Relaxed structures from a DFT study of an adlayer of atomic H on Si-terminated tetragonal WSi2(112)

They can include metastable forms and reference structures, such as a clean host or a free molecule. Learned potentials proposed many of the starting structures, and made any amorphous part.

A slab (H15Si60W24), relaxed in rev-vdW-DF2 with the first 48 atoms held:
99
Lattice="12.8777 0 0 -3.2607 9.6582 0 0 0 22.5" pbc="T T F"
Si 3.079 3.092 6
Si 9.518 3.092 6
Si -0.154 6.311 6
Si 6.285 6.311 6
Si 3.051 9.531 6
Si 9.49 9.531 6
Si 5.51 2.3 6.67
Si 11.949 2.3 6.67
Si 2.276 5.519 6.67
Si 8.715 5.519 6.67
Si -0.957 8.739 6.67
Si 5.482 8.739 6.67
W 1.479 1.485 7.322
W 7.918 1.485 7.322
W 4.685 4.705 7.322
W 11.124 4.705 7.322
W 1.451 7.924 7.322
W 7.89 7.924 7.322
Si 3.887 0.671 7.973
Si 10.326 0.671 7.973
Si 0.654 3.89 7.973
Si 7.093 3.89 7.973
Si 3.86 7.109 7.973
Si 10.299 7.109 7.973
Si 3.085 3.098 8.643
Si 9.524 3.098 8.643
Si -0.148 6.317 8.643
Si 6.29 6.317 8.643
Si 3.057 9.537 8.643
Si 9.496 9.537 8.643
W 5.493 2.283 9.294
W 11.932 2.283 9.294
W 2.26 5.503 9.294
W 8.699 5.503 9.294
W -0.973 8.722 9.294
W 5.465 8.722 9.294
Si 1.462 1.468 9.946
Si 7.901 1.468 9.946
Si 4.668 4.688 9.946
Si 11.107 4.688 9.946
Si 1.435 7.907 9.946
Si 7.874 7.907 9.946
Si 3.893 0.676 10.616
Si 10.332 0.676 10.616
Si 0.66 3.896 10.616
Si 7.099 3.896 10.616
Si 3.866 7.115 10.616
Si 10.304 7.115 10.616
W -0.164 6.309 11.33
W 6.277 6.303 11.315
W 3.036 9.518 11.326
W 3.091 3.096 11.356
W 9.51 3.081 11.354
W 9.487 9.534 11.39
Si 5.481 2.301 11.904
Si 11.951 2.275 11.925
Si 2.28 5.5 11.882
Si 8.708 5.488 11.888
Si -0.983 8.74 11.899
Si 5.455 8.722 11.868
Si 1.485 1.499 12.629
Si 7.843 7.875 12.638
Si 7.879 1.459 12.65
Si 4.706 4.71 12.673
Si 11.116 4.728 12.674
Si 1.438 7.911 12.71
W 0.693 3.921 13.24
W 3.901 0.679 13.263
W 10.3 0.652 13.275
W 7.112 3.895 13.261
W 3.861 7.111 13.265
W 10.303 7.12 13.273
Si 2.972 2.965 13.925
Si 9.442 3.132 13.922
Si -0.198 6.263 13.89
Si 6.229 6.299 13.88
Si 9.463 9.396 13.938
Si 3.057 9.466 13.901
Si 5.819 2.073 14.529
Si 11.706 2.755 14.513
Si 2.144 5.713 14.518
Si 8.519 5.793 14.543
Si -0.651 8.546 14.536
Si 5.495 8.727 14.528
H 11.2 0.006 14.717
H 9.489 1.302 14.717
H 0.556 0.696 14.877
H 3.814 3.817 14.881
H 3.682 0.57 14.995
H 0.542 3.592 14.96
H 6.753 3.811 14.971
H 3.71 6.854 14.987
H 10.155 6.863 14.997
H 5.677 2.088 16.023
H 11.745 2.421 15.979
H 2.124 5.577 16.013
H 8.474 5.686 16.038
H -0.804 8.539 16.029
H 5.483 8.685 16.029

A slab (H18Si60W24), relaxed in rev-vdW-DF2 with the first 48 atoms held:
102
Lattice="12.8777 0 0 -3.2607 9.6582 0 0 0 22.5" pbc="T T F"
Si 3.079 3.092 6
Si 9.518 3.092 6
Si -0.154 6.311 6
Si 6.285 6.311 6
Si 3.051 9.531 6
Si 9.49 9.531 6
Si 5.51 2.3 6.67
Si 11.949 2.3 6.67
Si 2.276 5.519 6.67
Si 8.715 5.519 6.67
Si -0.957 8.739 6.67
Si 5.482 8.739 6.67
W 1.479 1.485 7.322
W 7.918 1.485 7.322
W 4.685 4.705 7.322
W 11.124 4.705 7.322
W 1.451 7.924 7.322
W 7.89 7.924 7.322
Si 3.887 0.671 7.973
Si 10.326 0.671 7.973
Si 0.654 3.89 7.973
Si 7.093 3.89 7.973
Si 3.86 7.109 7.973
Si 10.299 7.109 7.973
Si 3.085 3.098 8.643
Si 9.524 3.098 8.643
Si -0.148 6.317 8.643
Si 6.29 6.317 8.643
Si 3.057 9.537 8.643
Si 9.496 9.537 8.643
W 5.493 2.283 9.294
W 11.932 2.283 9.294
W 2.26 5.503 9.294
W 8.699 5.503 9.294
W -0.973 8.722 9.294
W 5.465 8.722 9.294
Si 1.462 1.468 9.946
Si 7.901 1.468 9.946
Si 4.668 4.688 9.946
Si 11.107 4.688 9.946
Si 1.435 7.907 9.946
Si 7.874 7.907 9.946
Si 3.893 0.676 10.616
Si 10.332 0.676 10.616
Si 0.66 3.896 10.616
Si 7.099 3.896 10.616
Si 3.866 7.115 10.616
Si 10.304 7.115 10.616
W 3.078 3.057 11.331
W 9.508 3.09 11.326
W -0.16 6.305 11.267
W 3.035 9.53 11.299
W 9.502 9.537 11.346
W 6.278 6.313 11.354
Si 5.498 2.288 11.941
Si 11.937 2.279 11.9
Si 2.208 5.524 11.93
Si 8.681 5.519 11.906
Si -0.96 8.695 11.943
Si 5.479 8.72 11.904
Si 1.449 1.501 12.595
Si 11.132 4.726 12.574
Si 1.481 7.908 12.586
Si 7.878 7.918 12.632
Si 4.675 4.669 12.699
Si 7.896 1.477 12.751
W 10.361 0.679 13.243
W 3.868 7.119 13.242
W 0.614 3.925 13.258
W 7.112 3.918 13.263
W 10.313 7.108 13.255
W 3.898 0.674 13.352
Si 3.002 3.138 13.847
Si 2.979 9.474 13.825
Si 9.479 3.048 13.887
Si 6.166 6.216 13.931
Si 9.37 9.411 13.905
Si 11.767 2.536 14.53
Si 8.969 5.345 14.529
Si 2.54 5.361 14.548
Si -0.553 5.887 14.504
Si -0.747 8.471 14.538
Si 5.222 9.095 14.507
H 3.007 1.646 14.64
H 0.451 7.206 14.749
Si 5.764 2.386 14.838
H 7.068 7.093 14.803
H 0.634 0.52 14.89
H 0.752 3.441 14.93
H 9.765 7.185 14.918
H 4.109 0.158 15.005
H 10.185 0.366 14.96
H 6.889 3.818 15.015
H 3.643 7.035 14.978
H 4.773 3.091 15.73
H 6.534 1.609 15.873
H 11.799 2.385 16.023
H 2.374 5.36 16.041
H 8.83 5.36 16.023
H -0.841 5.706 15.978
H -0.978 8.594 16.019
H 5.205 8.973 16.002

A slab (H18Si60W24), relaxed in rev-vdW-DF2 with the first 48 atoms held:
102
Lattice="12.8777 0 0 -3.2607 9.6582 0 0 0 22.5" pbc="T T F"
Si 3.079 3.092 6
Si 9.518 3.092 6
Si -0.154 6.311 6
Si 6.285 6.311 6
Si 3.051 9.531 6
Si 9.49 9.531 6
Si 5.51 2.3 6.67
Si 11.949 2.3 6.67
Si 2.276 5.519 6.67
Si 8.715 5.519 6.67
Si -0.957 8.739 6.67
Si 5.482 8.739 6.67
W 1.479 1.485 7.322
W 7.918 1.485 7.322
W 4.685 4.705 7.322
W 11.124 4.705 7.322
W 1.451 7.924 7.322
W 7.89 7.924 7.322
Si 3.887 0.671 7.973
Si 10.326 0.671 7.973
Si 0.654 3.89 7.973
Si 7.093 3.89 7.973
Si 3.86 7.109 7.973
Si 10.299 7.109 7.973
Si 3.085 3.098 8.643
Si 9.524 3.098 8.643
Si -0.148 6.317 8.643
Si 6.29 6.317 8.643
Si 3.057 9.537 8.643
Si 9.496 9.537 8.643
W 5.493 2.283 9.294
W 11.932 2.283 9.294
W 2.26 5.503 9.294
W 8.699 5.503 9.294
W -0.973 8.722 9.294
W 5.465 8.722 9.294
Si 1.462 1.468 9.946
Si 7.901 1.468 9.946
Si 4.668 4.688 9.946
Si 11.107 4.688 9.946
Si 1.435 7.907 9.946
Si 7.874 7.907 9.946
Si 3.893 0.676 10.616
Si 10.332 0.676 10.616
Si 0.66 3.896 10.616
Si 7.099 3.896 10.616
Si 3.866 7.115 10.616
Si 10.304 7.115 10.616
W 3.08 3.06 11.315
W 9.507 3.092 11.324
W -0.158 6.302 11.261
W 3.032 9.536 11.319
W 9.501 9.541 11.347
W 6.285 6.31 11.35
Si 5.508 2.296 11.886
Si 11.944 2.275 11.9
Si 2.213 5.509 11.928
Si 8.69 5.531 11.907
Si -0.959 8.694 11.926
Si 5.475 8.715 11.912
Si 1.471 1.487 12.647
Si 11.142 4.723 12.573
Si 1.478 7.883 12.579
Si 7.885 7.92 12.626
Si 7.865 1.48 12.789
Si 4.657 4.625 12.753
W 10.353 0.677 13.246
W 3.873 7.09 13.226
W 10.331 7.119 13.245
W 3.888 0.654 13.3
W 0.614 3.923 13.257
W 7.139 3.947 13.279
Si 2.96 2.985 13.882
Si 9.491 3.039 13.872
Si 6.164 6.248 13.909
Si 2.936 9.388 13.884
Si 9.369 9.41 13.909
H 5.032 1.774 14.203
Si 11.792 2.508 14.526
Si 2.587 5.263 14.523
Si 9.061 5.337 14.518
Si -0.527 5.9 14.494
Si -0.72 8.485 14.531
Si 5.199 9.083 14.515
H 0.478 7.204 14.739
H 7.085 7.039 14.834
H 0.605 0.518 14.92
H 0.704 3.497 14.948
H 9.78 7.193 14.907
H 10.185 0.35 14.961
H 3.599 0.472 15.012
H 3.582 6.983 14.952
Si 6.013 2.753 15.141
H 7.096 4.155 15.052
H 6.736 1.783 16.024
H 11.8 2.371 16.02
H 4.973 3.393 16.01
H 2.455 5.273 16.02
H 8.917 5.345 16.014
H -0.833 5.721 15.965
H -0.955 8.543 16.015
H 5.22 8.923 16.008

A slab (H18Si60W24), relaxed in rev-vdW-DF2 with the first 48 atoms held:
102
Lattice="12.8777 0 0 -3.2607 9.6582 0 0 0 22.5" pbc="T T F"
Si 3.079 3.092 6
Si 9.518 3.092 6
Si -0.154 6.311 6
Si 6.285 6.311 6
Si 3.051 9.531 6
Si 9.49 9.531 6
Si 5.51 2.3 6.67
Si 11.949 2.3 6.67
Si 2.276 5.519 6.67
Si 8.715 5.519 6.67
Si -0.957 8.739 6.67
Si 5.482 8.739 6.67
W 1.479 1.485 7.322
W 7.918 1.485 7.322
W 4.685 4.705 7.322
W 11.124 4.705 7.322
W 1.451 7.924 7.322
W 7.89 7.924 7.322
Si 3.887 0.671 7.973
Si 10.326 0.671 7.973
Si 0.654 3.89 7.973
Si 7.093 3.89 7.973
Si 3.86 7.109 7.973
Si 10.299 7.109 7.973
Si 3.085 3.098 8.643
Si 9.524 3.098 8.643
Si -0.148 6.317 8.643
Si 6.29 6.317 8.643
Si 3.057 9.537 8.643
Si 9.496 9.537 8.643
W 5.493 2.283 9.294
W 11.932 2.283 9.294
W 2.26 5.503 9.294
W 8.699 5.503 9.294
W -0.973 8.722 9.294
W 5.465 8.722 9.294
Si 1.462 1.468 9.946
Si 7.901 1.468 9.946
Si 4.668 4.688 9.946
Si 11.107 4.688 9.946
Si 1.435 7.907 9.946
Si 7.874 7.907 9.946
Si 3.893 0.676 10.616
Si 10.332 0.676 10.616
Si 0.66 3.896 10.616
Si 7.099 3.896 10.616
Si 3.866 7.115 10.616
Si 10.304 7.115 10.616
W 3.069 3.073 11.251
W 9.52 3.092 11.319
W -0.178 6.3 11.258
W 3.049 9.517 11.346
W 6.279 6.312 11.377
W 9.492 9.542 11.388
Si 5.475 2.27 11.913
Si 11.974 2.284 11.9
Si 2.22 5.484 11.893
Si 8.697 5.509 11.893
Si -0.972 8.713 11.933
Si 5.479 8.712 11.935
Si 1.413 7.881 12.616
Si 7.907 7.9 12.568
Si 7.904 1.51 12.654
Si 1.553 1.55 12.651
Si 4.587 4.638 12.652
Si 11.168 4.74 12.656
W 0.675 3.921 13.243
W 3.923 0.668 13.255
W 10.361 0.684 13.295
W 7.114 3.914 13.261
W 3.828 7.082 13.265
W 10.312 7.105 13.262
Si 9.471 3.073 13.845
Si 6.236 6.183 13.92
Si 9.549 9.398 13.922
Si 2.972 9.573 13.92
Si 2.8 2.879 14.364
Si -0.338 6.037 14.433
Si 5.196 2.7 14.499
Si 11.749 2.652 14.517
Si 8.973 5.377 14.538
Si 2.259 5.51 14.507
Si -0.521 8.408 14.507
Si 5.205 9.154 14.51
H 7.995 9.406 14.584
H 4.698 6.434 14.719
H 2.963 7.74 14.673
H 6.94 7.162 14.847
H 9.774 0.911 14.934
H 0.494 3.554 14.941
H 3.59 0.537 14.959
H 0.598 0.599 14.976
H 6.944 3.574 14.966
H 9.954 7.105 14.974
H 2.526 2.562 15.82
H -0.689 5.721 15.875
H 5.244 2.536 15.995
H 11.745 2.454 16.006
H 8.85 5.339 16.033
H 2.305 5.452 16.014
H -0.763 8.523 15.992
H 5.32 8.79 15.964

A slab (H21Si60W24), relaxed in rev-vdW-DF2 with the first 48 atoms held:
105
Lattice="12.8777 0 0 -3.2607 9.6582 0 0 0 22.5" pbc="T T F"
Si 3.079 3.092 6
Si 9.518 3.092 6
Si -0.154 6.311 6
Si 6.285 6.311 6
Si 3.051 9.531 6
Si 9.49 9.531 6
Si 5.51 2.3 6.67
Si 11.949 2.3 6.67
Si 2.276 5.519 6.67
Si 8.715 5.519 6.67
Si -0.957 8.739 6.67
Si 5.482 8.739 6.67
W 1.479 1.485 7.322
W 7.918 1.485 7.322
W 4.685 4.705 7.322
W 11.124 4.705 7.322
W 1.451 7.924 7.322
W 7.89 7.924 7.322
Si 3.887 0.671 7.973
Si 10.326 0.671 7.973
Si 0.654 3.89 7.973
Si 7.093 3.89 7.973
Si 3.86 7.109 7.973
Si 10.299 7.109 7.973
Si 3.085 3.098 8.643
Si 9.524 3.098 8.643
Si -0.148 6.317 8.643
Si 6.29 6.317 8.643
Si 3.057 9.537 8.643
Si 9.496 9.537 8.643
W 5.493 2.283 9.294
W 11.932 2.283 9.294
W 2.26 5.503 9.294
W 8.699 5.503 9.294
W -0.973 8.722 9.294
W 5.465 8.722 9.294
Si 1.462 1.468 9.946
Si 7.901 1.468 9.946
Si 4.668 4.688 9.946
Si 11.107 4.688 9.946
Si 1.435 7.907 9.946
Si 7.874 7.907 9.946
Si 3.893 0.676 10.616
Si 10.332 0.676 10.616
Si 0.66 3.896 10.616
Si 7.099 3.896 10.616
Si 3.866 7.115 10.616
Si 10.304 7.115 10.616
W 6.278 6.303 11.25
W 9.48 9.528 11.247
W 3.076 3.085 11.253
W 9.519 3.098 11.343
W -0.165 6.296 11.253
W 3.037 9.507 11.272
Si 5.456 2.272 11.934
Si 11.937 2.262 11.948
Si 2.237 5.485 11.939
Si 8.68 5.509 11.952
Si -1.023 8.717 11.967
Si 5.46 8.662 11.952
Si 1.544 1.493 12.55
Si 4.735 4.719 12.543
Si 7.908 7.984 12.541
Si 11.165 4.761 12.643
Si 7.87 1.432 12.667
Si 1.479 7.897 12.713
W 3.908 0.709 13.235
W 0.682 3.882 13.245
W 10.323 0.682 13.262
W 7.103 3.882 13.266
W 3.898 7.083 13.267
W 10.262 7.153 13.264
Si 9.413 2.986 13.889
Si 2.733 2.707 14.418
Si -0.391 5.98 14.364
Si 2.836 9.304 14.385
Si 12.182 2.04 14.523
Si 5.7 2.123 14.504
Si 2.416 5.347 14.519
Si 8.463 5.756 14.53
Si 5.858 5.877 14.466
Si -0.543 8.368 14.48
Si 5.262 8.978 14.515
Si 9.073 9.098 14.469
H 0.465 0.77 14.718
H 3.673 4.026 14.714
H 7.158 6.899 14.737
H 10.255 3.841 14.841
H 3.509 0.429 14.911
H 0.342 3.662 14.939
H 9.954 0.615 14.966
H 7.074 3.505 14.968
H 10.269 6.82 14.97
H 3.57 6.954 14.97
H -0.699 5.726 15.825
H 2.492 8.99 15.825
H 2.429 2.481 15.877
H 5.66 5.591 15.933
H 8.78 8.942 15.941
H 11.96 2.145 16.005
H 5.522 2.199 16
H 2.249 5.411 16.014
H 8.566 5.54 16.012
H -0.739 8.491 15.972
H 5.378 8.753 16.001

A slab (H21Si60W24), relaxed in rev-vdW-DF2 with the first 48 atoms held:
105
Lattice="12.8777 0 0 -3.2607 9.6582 0 0 0 22.5" pbc="T T F"
Si 3.079 3.092 6
Si 9.518 3.092 6
Si -0.154 6.311 6
Si 6.285 6.311 6
Si 3.051 9.531 6
Si 9.49 9.531 6
Si 5.51 2.3 6.67
Si 11.949 2.3 6.67
Si 2.276 5.519 6.67
Si 8.715 5.519 6.67
Si -0.957 8.739 6.67
Si 5.482 8.739 6.67
W 1.479 1.485 7.322
W 7.918 1.485 7.322
W 4.685 4.705 7.322
W 11.124 4.705 7.322
W 1.451 7.924 7.322
W 7.89 7.924 7.322
Si 3.887 0.671 7.973
Si 10.326 0.671 7.973
Si 0.654 3.89 7.973
Si 7.093 3.89 7.973
Si 3.86 7.109 7.973
Si 10.299 7.109 7.973
Si 3.085 3.098 8.643
Si 9.524 3.098 8.643
Si -0.148 6.317 8.643
Si 6.29 6.317 8.643
Si 3.057 9.537 8.643
Si 9.496 9.537 8.643
W 5.493 2.283 9.294
W 11.932 2.283 9.294
W 2.26 5.503 9.294
W 8.699 5.503 9.294
W -0.973 8.722 9.294
W 5.465 8.722 9.294
Si 1.462 1.468 9.946
Si 7.901 1.468 9.946
Si 4.668 4.688 9.946
Si 11.107 4.688 9.946
Si 1.435 7.907 9.946
Si 7.874 7.907 9.946
Si 3.893 0.676 10.616
Si 10.332 0.676 10.616
Si 0.66 3.896 10.616
Si 7.099 3.896 10.616
Si 3.866 7.115 10.616
Si 10.304 7.115 10.616
W 3.076 3.084 11.257
W 9.499 3.075 11.259
W -0.154 6.305 11.307
W 6.278 6.303 11.254
W 3.041 9.512 11.264
W 9.481 9.531 11.253
Si 5.456 2.269 11.946
Si 2.277 5.473 11.93
Si -1.023 8.747 11.949
Si 11.889 2.278 11.963
Si 8.695 5.465 11.96
Si 5.459 8.669 11.953
Si 7.904 7.981 12.54
Si 1.528 1.502 12.55
Si 7.93 1.491 12.618
Si 4.755 4.71 12.551
Si 11.111 4.707 12.685
Si 1.492 7.928 12.69
W 3.896 0.706 13.254
W 10.323 0.682 13.262
W 0.671 3.888 13.258
W 7.112 3.887 13.264
W 3.898 7.089 13.269
W 10.274 7.144 13.251
Si -0.166 6.228 13.854
Si 2.717 2.684 14.433
Si 9.242 2.811 14.404
H 10.356 3.927 14.441
Si 5.892 5.911 14.445
Si 2.79 9.25 14.424
Si 5.784 2.05 14.506
Si 12.126 2.082 14.529
Si 2.478 5.297 14.531
Si 8.511 5.713 14.523
Si -0.658 8.454 14.535
Si 5.234 9.005 14.513
Si 9.087 9.113 14.451
H 0.434 0.8 14.719
H 3.694 4.002 14.707
H 7.198 6.894 14.722
H 3.563 0.429 14.947
H 10.36 6.713 14.94
H 10.081 0.401 14.959
H 6.825 3.647 14.96
H 0.274 3.745 14.954
H 3.584 6.925 14.972
H 2.42 2.496 15.9
H 9.024 2.587 15.884
H 5.677 5.619 15.909
H 2.438 8.926 15.858
H 8.804 8.922 15.921
H 5.611 2.126 16.003
H 11.929 2.168 16.017
H 2.299 5.364 16.021
H 8.6 5.532 16.013
H -0.812 8.51 16.028
H 5.33 8.806 16.005

A slab (H21Si60W24), relaxed in rev-vdW-DF2 with the first 48 atoms held:
105
Lattice="12.8777 0 0 -3.2607 9.6582 0 0 0 22.5" pbc="T T F"
Si 3.079 3.092 6
Si 9.518 3.092 6
Si -0.154 6.311 6
Si 6.285 6.311 6
Si 3.051 9.531 6
Si 9.49 9.531 6
Si 5.51 2.3 6.67
Si 11.949 2.3 6.67
Si 2.276 5.519 6.67
Si 8.715 5.519 6.67
Si -0.957 8.739 6.67
Si 5.482 8.739 6.67
W 1.479 1.485 7.322
W 7.918 1.485 7.322
W 4.685 4.705 7.322
W 11.124 4.705 7.322
W 1.451 7.924 7.322
W 7.89 7.924 7.322
Si 3.887 0.671 7.973
Si 10.326 0.671 7.973
Si 0.654 3.89 7.973
Si 7.093 3.89 7.973
Si 3.86 7.109 7.973
Si 10.299 7.109 7.973
Si 3.085 3.098 8.643
Si 9.524 3.098 8.643
Si -0.148 6.317 8.643
Si 6.29 6.317 8.643
Si 3.057 9.537 8.643
Si 9.496 9.537 8.643
W 5.493 2.283 9.294
W 11.932 2.283 9.294
W 2.26 5.503 9.294
W 8.699 5.503 9.294
W -0.973 8.722 9.294
W 5.465 8.722 9.294
Si 1.462 1.468 9.946
Si 7.901 1.468 9.946
Si 4.668 4.688 9.946
Si 11.107 4.688 9.946
Si 1.435 7.907 9.946
Si 7.874 7.907 9.946
Si 3.893 0.676 10.616
Si 10.332 0.676 10.616
Si 0.66 3.896 10.616
Si 7.099 3.896 10.616
Si 3.866 7.115 10.616
Si 10.304 7.115 10.616
W 3.067 3.068 11.234
W 9.508 3.076 11.293
W -0.17 6.307 11.254
W 3.05 9.526 11.302
W 6.287 6.307 11.365
W 9.497 9.555 11.368
Si 5.462 2.285 11.949
Si 2.2 5.491 11.937
Si 8.693 5.503 11.913
Si -0.947 8.713 11.939
Si 5.494 8.712 11.945
Si 11.96 2.283 11.982
Si 1.474 7.904 12.525
Si 1.537 1.579 12.649
Si 11.147 4.701 12.608
Si 7.906 7.908 12.56
Si 7.889 1.491 12.68
Si 4.616 4.585 12.7
W 7.095 3.887 13.246
W 3.857 7.093 13.227
W 10.337 7.107 13.231
W 3.942 0.67 13.289
W 10.354 0.684 13.303
W 0.62 3.954 13.27
Si 9.493 3.039 13.808
Si 2.955 9.474 13.847
Si 6.285 6.146 13.904
Si 9.54 9.355 13.872
Si 2.848 2.757 14.372
Si 2.659 5.139 14.448
Si 9.117 5.244 14.505
Si -0.504 5.94 14.472
Si -0.66 8.491 14.527
Si 5.159 9.157 14.505
H 8.088 9.574 14.643
H 4.816 6.548 14.677
H 0.515 7.248 14.696
H 2.941 7.378 14.698
Si 5.623 2.417 14.81
H 7.018 7.113 14.817
H 0.742 0.498 14.855
H 9.729 0.821 14.94
Si 11.922 2.717 14.875
H 9.76 7.182 14.884
H 3.761 0.42 15.008
H 0.674 3.602 14.995
H 7.019 3.677 14.993
H 4.757 3.227 15.748
H 6.374 1.609 15.838
H -0.399 1.685 15.806
H 2.489 2.514 15.822
H 11.221 3.575 15.894
H 2.573 5.3 15.947
H 8.971 5.267 15.998
H -0.734 5.823 15.96
H -0.924 8.56 16.004
H 5.238 8.82 15.968

A slab (H21Si60W24), relaxed in rev-vdW-DF2 with the first 48 atoms held:
105
Lattice="12.8777 0 0 -3.2607 9.6582 0 0 0 22.5" pbc="T T F"
Si 3.079 3.092 6
Si 9.518 3.092 6
Si -0.154 6.311 6
Si 6.285 6.311 6
Si 3.051 9.531 6
Si 9.49 9.531 6
Si 5.51 2.3 6.67
Si 11.949 2.3 6.67
Si 2.276 5.519 6.67
Si 8.715 5.519 6.67
Si -0.957 8.739 6.67
Si 5.482 8.739 6.67
W 1.479 1.485 7.322
W 7.918 1.485 7.322
W 4.685 4.705 7.322
W 11.124 4.705 7.322
W 1.451 7.924 7.322
W 7.89 7.924 7.322
Si 3.887 0.671 7.973
Si 10.326 0.671 7.973
Si 0.654 3.89 7.973
Si 7.093 3.89 7.973
Si 3.86 7.109 7.973
Si 10.299 7.109 7.973
Si 3.085 3.098 8.643
Si 9.524 3.098 8.643
Si -0.148 6.317 8.643
Si 6.29 6.317 8.643
Si 3.057 9.537 8.643
Si 9.496 9.537 8.643
W 5.493 2.283 9.294
W 11.932 2.283 9.294
W 2.26 5.503 9.294
W 8.699 5.503 9.294
W -0.973 8.722 9.294
W 5.465 8.722 9.294
Si 1.462 1.468 9.946
Si 7.901 1.468 9.946
Si 4.668 4.688 9.946
Si 11.107 4.688 9.946
Si 1.435 7.907 9.946
Si 7.874 7.907 9.946
Si 3.893 0.676 10.616
Si 10.332 0.676 10.616
Si 0.66 3.896 10.616
Si 7.099 3.896 10.616
Si 3.866 7.115 10.616
Si 10.304 7.115 10.616
W 3.07 3.092 11.338
W 9.524 3.092 11.314
W -0.16 6.275 11.271
W 6.267 6.316 11.287
W 9.477 9.528 11.256
W 3.067 9.517 11.36
Si 11.944 2.261 11.908
Si 2.224 5.498 11.908
Si 8.651 5.522 11.948
Si -1.017 8.678 11.929
Si 5.478 8.711 11.935
Si 5.504 2.247 12.067
Si 1.475 1.453 12.545
Si 1.442 7.862 12.546
Si 7.957 7.943 12.538
Si 4.711 4.738 12.577
Si 11.15 4.698 12.634
Si 7.934 1.549 12.662
W 3.818 0.57 13.191
W 10.354 0.697 13.248
W 0.702 3.892 13.297
W 7.075 3.97 13.282
W 3.866 7.108 13.304
W 10.307 7.124 13.272
Si 3.133 3.032 13.865
Si 9.529 3.026 13.87
Si 2.995 9.395 13.879
Si 9.125 9.134 14.411
Si -0.701 2.096 14.53
Si 2.356 5.479 14.535
Si -0.535 5.902 14.478
Si 6.01 6.039 14.457
Si -0.796 8.505 14.531
Si 5.731 8.573 14.524
H 3.011 1.371 14.596
Si 9.005 5.233 14.572
H 6.961 7.416 14.565
H 4.82 0.111 14.666
H 0.498 0.778 14.703
H 7.044 0.67 14.782
H 0.451 7.194 14.769
H 9.861 6.862 14.947
H 9.989 0.56 14.951
Si 5.28 3.279 15.019
H 7.145 3.418 14.971
H 0.572 3.555 15.003
H 3.49 7.113 15.005
H 5.428 2.014 15.806
H -0.846 5.649 15.933
H 8.818 8.934 15.877
H 11.975 2.144 16.018
H 2.267 5.445 16.035
H 5.981 6.092 15.962
H -0.938 8.629 16.029
H 5.538 8.627 16.012
H 4.984 4.288 16.091
H 8.883 5.254 16.069

A slab (H24Si60W24), relaxed in rev-vdW-DF2 with the first 48 atoms held:
108
Lattice="12.8777 0 0 -3.2607 9.6582 0 0 0 22.5" pbc="T T F"
Si 3.079 3.092 6
Si 9.518 3.092 6
Si -0.154 6.311 6
Si 6.285 6.311 6
Si 3.051 9.531 6
Si 9.49 9.531 6
Si 5.51 2.3 6.67
Si 11.949 2.3 6.67
Si 2.276 5.519 6.67
Si 8.715 5.519 6.67
Si -0.957 8.739 6.67
Si 5.482 8.739 6.67
W 1.479 1.485 7.322
W 7.918 1.485 7.322
W 4.685 4.705 7.322
W 11.124 4.705 7.322
W 1.451 7.924 7.322
W 7.89 7.924 7.322
Si 3.887 0.671 7.973
Si 10.326 0.671 7.973
Si 0.654 3.89 7.973
Si 7.093 3.89 7.973
Si 3.86 7.109 7.973
Si 10.299 7.109 7.973
Si 3.085 3.098 8.643
Si 9.524 3.098 8.643
Si -0.148 6.317 8.643
Si 6.29 6.317 8.643
Si 3.057 9.537 8.643
Si 9.496 9.537 8.643
W 5.493 2.283 9.294
W 11.932 2.283 9.294
W 2.26 5.503 9.294
W 8.699 5.503 9.294
W -0.973 8.722 9.294
W 5.465 8.722 9.294
Si 1.462 1.468 9.946
Si 7.901 1.468 9.946
Si 4.668 4.688 9.946
Si 11.107 4.688 9.946
Si 1.435 7.907 9.946
Si 7.874 7.907 9.946
Si 3.893 0.676 10.616
Si 10.332 0.676 10.616
Si 0.66 3.896 10.616
Si 7.099 3.896 10.616
Si 3.866 7.115 10.616
Si 10.304 7.115 10.616
W 9.474 9.527 11.244
W 3.072 3.097 11.329
W 9.518 3.099 11.33
W -0.157 6.285 11.263
W 6.269 6.303 11.295
W 3.045 9.511 11.259
Si 11.935 2.267 11.931
Si 2.223 5.501 11.904
Si -1.025 8.684 11.937
Si 5.419 8.714 11.947
Si 8.671 5.513 12.025
Si 5.515 2.211 12.097
Si 1.485 1.455 12.539
Si 1.481 7.942 12.537
Si 7.941 7.951 12.524
Si 7.874 1.479 12.618
Si 4.693 4.732 12.584
Si 11.155 4.734 12.593
W 3.813 0.594 13.175
W 10.339 0.67 13.218
W 0.71 3.883 13.28
W 7.121 3.973 13.342
W 3.825 7.107 13.271
W 10.319 7.139 13.273
Si 9.399 2.928 13.853
Si 3.131 3.032 13.872
Si -0.551 5.884 14.437
Si 5.933 6.079 14.372
Si 9.083 9.115 14.426
H 4.972 0.628 14.531
Si -0.673 2.038 14.509
Si 2.231 5.554 14.51
H 6.818 7.478 14.478
Si -0.754 8.508 14.531
Si 5.642 8.641 14.497
Si 2.821 9.075 14.542
H 3.022 1.271 14.631
H 7.119 0.56 14.657
H 0.483 0.776 14.716
H 10.408 3.639 14.745
H 0.464 7.169 14.749
H 9.857 0.869 14.889
Si 8.704 5.646 14.868
H 7.111 3.433 15.034
H 0.535 3.543 14.984
H 3.763 6.747 14.965
H 10.074 6.789 14.978
Si 5.248 3.308 15.067
H 7.972 6.59 15.78
H 5.42 2.055 15.872
H 9.437 4.874 15.928
H -0.833 5.632 15.894
H 5.835 6.12 15.867
H 8.825 8.937 15.903
H 11.932 2.135 15.983
H 2.151 5.55 16.013
H -0.887 8.602 16.032
H 5.475 8.674 15.991
H 2.438 8.781 15.97
H 4.954 4.322 16.128
